Relaxed crystal structures

Li4Fe3Ti3Sb2O16 (P1), relaxed in r2SCAN+U:
{"group": "P1", "cell": {"a": 5.967, "b": 5.985, "c": 9.673, "alpha": 90.22, "beta": 90.96, "gamma": 119.76}, "sites": [["Li", "1a", 0, 0, 0], ["Li", "1a", -0.0032, 0.0051, 0.5022], ["Li", "1a", 0.3254, 0.6717, 0.4177], ["Li", "1a", 0.6592, 0.3309, 0.9155], ["Fe", "1a", 0.1757, 0.8412, 0.7261], ["Fe", "1a", 0.6629, 0.8436, 0.7275], ["Fe", "1a", 0.8246, 0.6648, 0.2235], ["Ti", "1a", 0.1785, 0.3517, 0.7282], ["Ti", "1a", 0.3464, 0.1886, 0.2271], ["Ti", "1a", 0.8323, 0.18, 0.2299], ["Sb", "1a", 0.3395, 0.6815, 1.0013], ["Sb", "1a", 0.6786, 0.3532, 0.503], ["O", "1a", 0.0161, 0.0256, 0.3154], ["O", "1a", 0.0154, 0.0202, 0.8137], ["O", "1a", 0.0378, 0.5178, 0.8591], ["O", "1a", 0.1812, 0.3479, 0.1097], ["O", "1a", 0.1818, 0.8477, 0.1109], ["O", "1a", 0.3209, 0.6565, 0.6211], ["O", "1a", 0.349, 0.1883, 0.6144], ["O", "1a", 0.4641, 0.5106, 0.8635], ["O", "1a", 0.4681, 0.9652, 0.8638], ["O", "1a", 0.4989, 0.4707, 0.3624], ["O", "1a", 0.5194, 0.0512, 0.3601], ["O", "1a", 0.6465, 0.3092, 0.1183], ["O", "1a", 0.6741, 0.8413, 0.1004], ["O", "1a", 0.853, 0.1949, 0.6084], ["O", "1a", 0.8501, 0.6835, 0.6024], ["O", "1a", 0.9585, 0.4853, 0.3605]]}
